Relaxed surfaces of Hg2SnGeAs4 (I-4)

Miller indices refer to the conventional cell with roughly a = 6.2 Å, c = 11.8 Å. A slab's termination, or an adsorbate's site, needn't be the most stable one. Unless it was free, the lattice is the bulk crystal's, which may come from another functional.

A (100) slab with Hg2 beyond the crystal's formula (As16Ge4Hg10Sn4), relaxed in r2SCAN+rVV10:
34
Lattice="6.0302 0 0 0 11.6761 0 0 0 29.3554" pbc="T T F"
Hg 3.133 2.802 8.18
As 5.07 4.415 8.463
As 1.237 1.225 8.673
Sn 3.325 11.386 9.718
Ge 0.045 2.855 10.097
Hg 3.323 5.24 10.157
Hg 0.027 9.054 11.244
As 4.521 1.494 11.411
As 1.34 4.386 11.56
As 4.222 7.389 11.727
As 1.871 10.616 11.879
Hg 2.965 2.863 12.981
Hg 5.808 0.196 13.239
Sn 5.978 5.949 13.165
Ge 2.965 8.908 13.241
As 4.553 4.298 14.634
As 1.571 7.443 14.609
As 1.444 1.605 14.746
As 4.492 10.136 14.721
Ge 0.05 3.07 16.114
Hg 3.237 6.034 16.116
Sn 3.067 0.111 16.191
Hg 0.05 8.701 16.375
As 1.144 4.778 17.477
As 4.823 1.551 17.628
As 1.675 10.224 17.795
As 4.524 7.332 17.945
Hg 2.988 3.216 18.112
Hg 5.723 11.078 19.199
Ge 2.97 8.693 19.258
Sn 5.72 5.548 19.638
As 1.778 7.063 20.682
As 3.975 10.253 20.893
Hg 5.912 8.64 21.175

A (100) slab with Hg2 beyond the crystal's formula (As32Ge8Hg18Sn8), relaxed in r2SCAN+rVV10:
66
Lattice="11.6761 0 0 0 12.0603 0 0 0 29.3554" pbc="T T F"
Hg 0.178 0.163 8.179
As 10.072 1.947 8.293
As 11.071 6.977 8.45
As 1.109 5.215 8.734
As 1.919 10.492 8.682
Ge 3.168 0.301 9.884
Ge 3.036 6.496 9.878
Hg 9.316 0.274 10.085
Sn 11.589 3.212 10.091
Sn 0.289 8.926 10.108
Hg 9.271 6.558 10.195
Hg 5.661 3.086 11.036
Hg 5.561 9.169 11.173
As 1.511 1.531 11.399
As 3.881 4.769 11.54
As 10.067 10.283 11.487
As 7.389 1.391 11.739
As 9.885 4.384 11.734
As 1.724 7.508 11.74
As 7.351 7.476 11.759
As 3.855 10.882 11.805
Hg 11.632 11.999 12.728
Hg 0.047 5.869 12.8
Ge 8.649 2.912 13.238
Sn 5.652 5.883 13.158
Ge 8.696 9.061 13.156
Hg 2.745 2.888 13.259
Sn 5.71 12.057 13.251
Hg 2.831 8.95 13.641
As 10.297 7.674 14.388
As 10.175 1.461 14.479
As 7.16 4.292 14.621
As 7.256 10.427 14.593
As 1.322 10.783 14.734
As 1.418 4.649 14.763
As 4.337 1.554 14.876
As 4.459 7.402 14.968
Hg 8.669 6.125 15.715
Ge 2.81 0.103 16.117
Hg 8.583 0.127 16.096
Sn 11.548 3.018 16.105
Ge 2.858 6.015 16.2
Sn 11.49 9.192 16.198
Hg 5.794 3.076 16.628
Hg 5.885 9.207 16.556
As 9.693 4.193 17.55
As 1.551 1.624 17.616
As 1.513 7.599 17.597
As 7.562 7.568 17.615
As 4.047 10.692 17.622
As 9.719 10.306 17.816
As 4.229 4.793 17.869
As 7.35 1.484 17.956
Hg 11.399 5.907 18.183
Hg 11.499 11.989 18.319
Sn 6.127 6.15 19.247
Hg 3.433 8.517 19.16
Hg 3.478 2.741 19.271
Sn 5.751 11.864 19.265
Ge 9.006 2.714 19.471
Ge 8.874 8.58 19.478
As 6.947 9.86 20.622
As 7.757 4.583 20.674
As 5.233 8.098 20.905
As 4.234 1.068 21.063
Hg 6.016 2.852 21.176

A (100) slab with As2 beyond the crystal's formula (As34Ge8Hg16Sn8, net moment 0.8 μB), relaxed in r2SCAN+rVV10:
66
Lattice="11.6761 0 0 0 12.0603 0 0 0 29.3554" pbc="T T F"
Hg 2.496 3.222 8.26
As 4.114 1.297 8.545
As 11.05 6.858 8.612
As 11.005 0.821 8.66
As 1.055 11.112 8.856
As 1.022 5.069 9.309
Ge 2.779 0.147 10.307
Sn 0.12 8.944 10.258
Hg 9.143 0.423 10.41
Hg 5.257 2.749 10.362
Ge 2.879 6.356 10.392
Hg 9.159 6.639 10.382
Sn 11.629 2.769 10.454
As 4.445 10.589 11.197
As 7.221 7.825 11.626
As 7.271 1.603 11.748
As 9.87 4.289 11.669
As 4.242 4.742 11.693
As 9.971 10.255 11.679
As 1.672 1.535 11.959
As 1.554 7.613 12
Hg 11.643 11.823 12.916
Hg 11.509 5.826 12.989
Hg 3.234 9.352 13.141
Sn 5.757 11.918 13.058
Sn 5.945 6.1 13.154
Ge 8.691 8.898 13.248
Ge 8.653 2.941 13.281
Hg 3.168 3.149 13.538
As 10.337 1.649 14.495
As 7.342 4.446 14.642
As 10.22 7.533 14.609
As 7.293 10.395 14.582
As 4.382 7.542 14.747
As 1.504 10.63 14.713
As 1.455 4.681 14.774
As 4.499 1.366 14.861
Hg 9.006 11.926 15.818
Ge 2.815 0.074 16.075
Ge 2.853 6.178 16.107
Hg 9.072 5.724 16.215
Sn 0.107 8.975 16.201
Sn 11.595 3.157 16.298
Hg 5.805 3.253 16.439
Hg 5.671 9.25 16.366
As 7.51 1.481 17.396
As 7.392 7.463 17.355
As 1.433 1.412 17.607
As 4.133 4.821 17.676
As 1.383 7.25 17.73
As 10.08 10.334 17.662
As 4.032 10.787 17.687
As 10.283 4.487 18.158
Sn 5.791 0.246 18.902
Hg 3.305 2.592 18.945
Hg 11.095 0.267 18.994
Ge 8.617 2.868 19.048
Hg 3.321 8.436 18.973
Ge 8.717 8.719 18.964
Sn 5.958 6.131 19.097
As 6.86 10.007 20.047
As 6.893 3.963 20.499
As 5.167 2.194 20.696
As 5.212 8.218 20.743
As 9.952 1.718 20.81
Hg 8.334 11.853 21.096

A (100) slab with As2GeHg8Sn beyond the crystal's formula (As30Ge8Hg22Sn8), relaxed in r2SCAN+rVV10:
68
Lattice="11.6761 0 0 0 12.0603 0 0 0 29.3554" pbc="T T F"
Hg 0.213 0.126 8.123
As 10.077 1.867 8.29
As 1.34 4.774 8.623
As 1.938 10.455 8.676
Hg 8.241 6.441 8.835
Hg 11.01 6.473 8.865
Hg 5.414 6.538 9.04
Ge 3.157 0.244 9.908
Ge 2.891 6.117 10.014
Sn 0.155 8.959 10.008
Hg 9.369 0.204 10.115
Sn 11.616 3.073 10.111
Hg 5.747 3.085 11.116
Hg 5.783 9.135 11.191
As 1.535 1.435 11.45
As 9.799 4.453 11.473
As 1.686 7.548 11.64
As 10.14 10.305 11.615
As 7.579 7.426 11.709
As 4.018 10.821 11.743
As 7.48 1.391 11.78
As 3.976 4.727 11.756
Hg 11.565 5.932 12.63
Hg 0.003 11.994 12.916
Ge 8.776 3.009 13.166
Sn 5.824 6.024 13.173
Ge 8.714 9.05 13.218
Hg 2.675 2.833 13.339
Sn 5.795 12.028 13.27
Hg 2.951 8.983 13.514
As 10.322 7.639 14.408
As 10.193 1.533 14.496
As 7.277 4.351 14.587
As 1.389 4.72 14.664
As 7.227 10.355 14.691
As 1.439 10.725 14.768
As 4.355 1.482 14.86
As 4.483 7.436 14.948
Hg 8.789 6.092 15.842
Hg 8.513 0.182 16.017
Sn 11.633 3.048 16.086
Ge 2.876 6.025 16.138
Ge 2.938 0.006 16.19
Sn 11.663 9.051 16.183
Hg 5.841 3.081 16.439
Hg 5.726 9.144 16.726
As 1.642 1.624 17.575
As 9.856 4.255 17.612
As 1.741 7.649 17.646
As 9.814 10.348 17.599
As 4.302 4.77 17.741
As 7.524 7.528 17.716
As 7.373 1.58 17.906
As 3.961 10.623 17.882
Hg 11.621 5.941 18.165
Hg 11.585 11.99 18.24
Hg 3.531 2.811 19.24
Sn 5.778 12.003 19.244
Sn 5.993 6.117 19.347
Ge 8.729 8.958 19.341
Ge 8.995 2.772 19.447
Hg 11.252 8.537 20.316
Hg 2.402 8.634 20.52
Hg 5.172 8.603 20.491
As 7.776 4.62 20.679
As 7.178 10.301 20.732
As 4.239 1.149 21.065
Hg 6.051 2.889 21.232

A (100) slab with O added as an adsorbate (As12Ge3Hg6OSn3), relaxed in RPBE with the first 14 atoms held:
25
Lattice="6.2161 0 0 0 12.039 0 0 0 23.773" pbc="T T F"
As 2.208 5.245 5.704
As 4.021 6.981 5.972
Ge 2.748 8.973 7.119
Sn 0.07 5.977 7.379
Hg 3.044 3.653 7.61
Hg 6.053 11.896 8.406
As 1.574 7.622 8.901
As 4.348 10.072 8.943
As 1.623 1.575 9.141
As 4.944 4.484 9.259
Ge 0 2.846 10.636
Hg 3.108 6.23 10.636
Hg 0 8.797 10.636
Sn 3.108 11.821 10.636
As 1.332 4.448 12.024
As 4.672 1.467 12.153
As 4.731 7.504 12.274
As 1.725 10.192 12.312
Hg 5.84 11.4 13.368
Hg 3.359 3.533 13.54
Ge 3.396 8.906 13.823
Sn 0.042 5.988 13.881
O 4.434 10.068 14.632
As 2.315 7.035 15.327
As 4.07 5.232 15.464
